Relaxed structures from a DFT study of an NbOI2-type monolayer of NbOCl2

They can include metastable forms, forms that only their symmetry keeps from distorting, and reference structures, such as a clean host or a free molecule. Many lattices were held, and may come from another functional.

A free-standing sheet (4 Cl, 2 Nb and 2 O atoms), relaxed in r2SCAN+rVV10 with the lattice free:
8
Lattice="3.8288 0 0 0 6.6879 0 0 0 18" pbc="T T F"
Cl 0.049 0 7.045
Cl 0.049 3.344 7.311
Nb 0.049 1.464 9
O 1.963 1.533 9
Nb 0.049 5.224 9
O 1.963 5.155 9
Cl 0.049 3.344 10.689
Cl 0.049 0 10.955

A free-standing sheet (4 Cl, 2 Nb and 2 O atoms), relaxed in r2SCAN+rVV10 with the lattice free:
8
Lattice="3.8623 0.0346 0 0.0594 6.684 0 0 0 18" pbc="T T F"
Cl 0.049 0 7.044
Cl 0.079 3.342 7.321
O 1.982 1.523 9
Nb 3.803 1.496 9
Nb 0.217 5.224 9
O 2.038 5.196 9
Cl 0.079 3.342 10.679
Cl 0.049 0 10.956

A free-standing sheet (8 Cl, 4 Nb and 4 O atoms), relaxed in r2SCAN+rVV10:
16
Lattice="3.8656 0 0 0 13.3604 0 0 0 18" pbc="T T F"
Cl 0.021 0 7.048
Cl 0.077 6.68 7.048
Cl 0.049 3.34 7.317
Cl 0.049 10.02 7.317
O 1.938 1.521 9
Nb 3.755 1.464 9
Nb 0.209 5.217 9
O 2.025 5.159 9
Nb 0.209 8.144 9
O 2.025 8.201 9
O 1.938 11.839 9
Nb 3.755 11.897 9
Cl 0.049 3.34 10.683
Cl 0.049 10.02 10.683
Cl 0.021 0 10.952
Cl 0.077 6.68 10.952

A free-standing sheet (8 Cl, 4 Nb and 4 O atoms), relaxed in r2SCAN+rVV10:
16
Lattice="3.8656 0 0 0 13.3604 0 0 0 18" pbc="T T F"
Cl 0.017 0 7.048
Cl 0.017 6.68 7.048
Cl 3.858 3.34 7.317
Cl 3.858 10.02 7.317
Nb 0.151 1.464 9
O 1.968 1.521 9
Nb 0.151 5.216 9
O 1.968 5.159 9
Nb 0.151 8.144 9
O 1.968 8.201 9
O 1.968 11.839 9
Nb 0.151 11.897 9
Cl 3.858 3.34 10.683
Cl 3.858 10.02 10.683
Cl 0.017 0 10.952
Cl 0.017 6.68 10.952

A free-standing sheet (4 Cl, 2 Nb and 2 O atoms), relaxed in r2SCAN:
8
Lattice="3.8808 0 0 0 6.7124 0 0 0 18" pbc="T T F"
Cl 0.049 0 7.047
Cl 0.049 3.356 7.319
Nb 0.049 1.468 9
O 1.99 1.517 9
Nb 0.049 5.244 9
O 1.99 5.196 9
Cl 0.049 3.356 10.681
Cl 0.049 0 10.953

A free-standing sheet (4 Cl, 2 Nb and 2 O atoms), relaxed in r2SCAN:
8
Lattice="3.8808 0 0 0 6.7124 0 0 0 18" pbc="T T F"
Cl 0.016 0 7.083
Cl 3.869 3.356 7.357
Nb 0.163 1.468 9.033
O 1.971 1.521 9.033
Nb 0.163 5.244 9.033
O 1.971 5.192 9.032
Cl 3.869 3.356 10.709
Cl 0.016 0 10.983

A free-standing sheet (4 Cl, 2 Nb and 2 O atoms), relaxed in r2SCAN:
8
Lattice="3.8808 0 0 0 6.7124 0 0 0 18" pbc="T T F"
Cl 0.049 0 7.045
Cl 0.049 3.356 7.328
O 1.984 1.499 9
Nb 3.799 1.465 9
Nb 0.181 5.248 9
O 1.996 5.213 9
Cl 0.049 3.356 10.672
Cl 0.049 0 10.955

A free-standing sheet (4 Cl, 2 Nb and 2 O atoms), relaxed in r2SCAN with the lattice free:
8
Lattice="3.8346 0 0 0 6.7224 0 0 0 18" pbc="T T F"
Cl 0.049 0 7.046
Cl 0.049 3.361 7.317
Nb 0.049 1.469 9
O 1.966 1.533 9
O 1.966 5.189 9
Nb 0.049 5.253 9
Cl 0.049 3.361 10.683
Cl 0.049 0 10.954

A free-standing sheet (4 Cl, 2 Nb and 2 O atoms), relaxed in r2SCAN with the lattice free:
8
Lattice="3.8775 0.0373 0 0.0643 6.7161 0 0 0 18" pbc="T T F"
Cl 0.049 0 7.045
Cl 0.081 3.359 7.329
O 1.994 1.523 9
Nb 3.807 1.503 9
O 2.046 5.232 9
Nb 0.234 5.252 9
Cl 0.081 3.359 10.671
Cl 0.049 0 10.955

A free-standing sheet (4 Cl, 2 Nb and 2 O atoms), relaxed in r2SCAN while held at one point of the path of reversal:
8
Lattice="3.8808 0 0 0 6.7124 0 0 0 18" pbc="T T F"
Cl 0.049 0 7.078
Cl 0.049 3.356 7.361
O 1.984 1.499 9.033
Nb 3.799 1.464 9.033
Nb 0.181 5.248 9.033
O 1.996 5.213 9.033
Cl 0.049 3.356 10.704
Cl 0.049 0 10.988

A free-standing sheet (8 Cl, 4 Nb and 4 O atoms), relaxed in r2SCAN:
16
Lattice="3.8808 0 0 0 13.4249 0 0 0 18" pbc="T T F"
Cl 0.02 0 7.05
Cl 0.079 6.712 7.05
Cl 0.049 3.356 7.324
Cl 0.049 10.069 7.324
O 1.947 1.522 9
Nb 3.756 1.469 9
Nb 0.223 5.244 9
O 2.032 5.191 9
Nb 0.223 8.181 9
O 2.032 8.234 9
O 1.947 11.903 9
Nb 3.756 11.956 9
Cl 0.049 3.356 10.676
Cl 0.049 10.069 10.676
Cl 0.02 0 10.95
Cl 0.079 6.712 10.95

A free-standing sheet (8 Cl, 4 Nb and 4 O atoms), relaxed in r2SCAN:
16
Lattice="3.8808 0 0 0 13.4249 0 0 0 18" pbc="T T F"
Cl 0.016 0 7.05
Cl 0.016 6.712 7.05
Cl 3.87 3.356 7.324
Cl 3.87 10.069 7.324
Nb 0.162 1.469 9
O 1.971 1.522 9
Nb 0.162 5.244 9
O 1.971 5.191 9
Nb 0.162 8.181 9
O 1.971 8.234 9
O 1.971 11.903 9
Nb 0.162 11.956 9
Cl 3.87 3.356 10.676
Cl 3.87 10.069 10.676
Cl 0.016 0 10.95
Cl 0.016 6.712 10.95

A free-standing sheet (4 Cl, 2 Nb and 2 O atoms), relaxed in PBEsol with the lattice free:
8
Lattice="3.8315 0 0 0 6.6592 0 0 0 18" pbc="T T F"
Cl 0.049 0 7.064
Cl 0.049 3.33 7.323
Nb 0.049 1.464 9
O 1.964 1.532 9
O 1.964 5.128 9
Nb 0.049 5.195 9
Cl 0.049 3.33 10.677
Cl 0.049 0 10.936

A free-standing sheet (4 Cl, 2 Nb and 2 O atoms), relaxed in PBEsol with the lattice free:
8
Lattice="3.864 0.0317 0 0.0541 6.6561 0 0 0 18" pbc="T T F"
Cl 0.049 0 7.063
Cl 0.076 3.328 7.335
O 1.978 1.518 9
Nb 3.804 1.493 9
Nb 0.212 5.196 9
O 2.038 5.17 9
Cl 0.076 3.328 10.665
Cl 0.049 0 10.937

A free-standing sheet (8 Cl, 4 Nb and 4 O atoms), relaxed in PBEsol:
16
Lattice="3.8683 0 0 0 13.3007 0 0 0 18" pbc="T T F"
Cl 0.022 0 7.068
Cl 0.076 6.65 7.068
Cl 0.049 3.325 7.33
Cl 0.049 9.976 7.33
O 1.938 1.518 9
Nb 3.758 1.463 9
O 2.029 5.132 9
Nb 0.208 5.187 9
Nb 0.208 8.114 9
O 2.029 8.169 9
O 1.938 11.782 9
Nb 3.758 11.837 9
Cl 0.049 3.325 10.67
Cl 0.049 9.976 10.67
Cl 0.022 0 10.932
Cl 0.076 6.65 10.932

A free-standing sheet (8 Cl, 4 Nb and 4 O atoms), relaxed in PBEsol:
16
Lattice="3.8683 0 0 0 13.3007 0 0 0 18" pbc="T T F"
Cl 0.017 0 7.068
Cl 0.017 6.65 7.068
Cl 3.858 3.325 7.33
Cl 3.858 9.976 7.33
Nb 0.153 1.464 9
O 1.972 1.519 9
O 1.972 5.132 9
Nb 0.153 5.187 9
Nb 0.153 8.114 9
O 1.972 8.169 9
Nb 0.153 11.837 9
O 1.972 11.782 9
Cl 3.858 3.325 10.67
Cl 3.858 9.976 10.67
Cl 0.017 0 10.932
Cl 0.017 6.65 10.932

A free-standing sheet (4 Cl, 2 Nb and 2 O atoms), relaxed in LDA with the lattice free:
8
Lattice="3.8129 0.01 0 0.0164 6.5926 0 0 0 18" pbc="T T F"
Cl 0.049 0 7.075
Cl 0.057 3.296 7.328
Nb 0.015 1.453 9
O 1.951 1.53 9
Nb 0.098 5.139 9
O 1.975 5.073 9
Cl 0.057 3.296 10.672
Cl 0.049 0 10.925

A free-standing sheet (8 Cl, 4 Nb and 4 O atoms), relaxed in LDA:
16
Lattice="3.8211 0 0 0 13.1809 0 0 0 18" pbc="T T F"
Cl 0.036 0 7.076
Cl 0.062 6.59 7.076
Cl 0.049 3.295 7.329
Cl 0.049 9.886 7.329
O 1.93 1.523 9
Nb 3.785 1.454 9
Nb 0.134 5.137 9
O 1.989 5.068 9
Nb 0.134 8.044 9
O 1.989 8.113 9
O 1.93 11.658 9
Nb 3.785 11.727 9
Cl 0.049 3.295 10.671
Cl 0.049 9.886 10.671
Cl 0.036 0 10.924
Cl 0.062 6.59 10.924

A free-standing sheet (8 Cl, 4 Nb and 4 O atoms), relaxed in LDA:
16
Lattice="3.8211 0 0 0 13.1809 0 0 0 18" pbc="T T F"
Cl 0.028 0 7.076
Cl 0.028 6.59 7.076
Cl 0.012 3.295 7.33
Cl 0.012 9.886 7.33
Nb 0.107 1.454 9
O 1.957 1.522 9
Nb 0.107 5.137 9
O 1.957 5.068 9
Nb 0.107 8.044 9
O 1.957 8.113 9
Nb 0.107 11.727 9
O 1.957 11.659 9
Cl 0.012 3.295 10.67
Cl 0.012 9.886 10.67
Cl 0.028 0 10.924
Cl 0.028 6.59 10.924

A free-standing sheet (8 Cl, 4 Nb and 4 O atoms), loosely relaxed in r2SCAN+rVV10:
16
Lattice="3.8656 0 0 0 13.3604 0 0 0 18" pbc="T T F"
Cl 0.068 6.586 7.046
Cl 0.042 13.267 7.049
Cl 0.098 3.246 7.321
Cl 0.037 9.926 7.322
O 1.971 1.43 9.001
Nb 3.786 1.37 9.002
O 2.004 5.083 9.002
Nb 3.826 5.124 9.002
Nb 0.175 8.047 9.002
O 1.997 8.088 9.002
O 1.946 11.754 9.002
Nb 3.764 11.804 9.002
Cl 0.098 3.246 10.682
Cl 0.037 9.926 10.682
Cl 0.068 6.585 10.958
Cl 0.042 13.267 10.954

A free-standing sheet (4 Cl, 2 Nb and 2 O atoms), loosely relaxed in r2SCAN+rVV10:
8
Lattice="3.8656 0 0 0 6.6802 0 0 0 18" pbc="T T F"
Cl 0.202 6.677 7.044
Cl 0.201 3.337 7.322
Nb 0.32 1.458 9
O 2.144 1.497 9
Nb 0.084 5.217 9
O 2.125 5.177 9
Cl 0.201 3.337 10.679
Cl 0.202 6.677 10.956
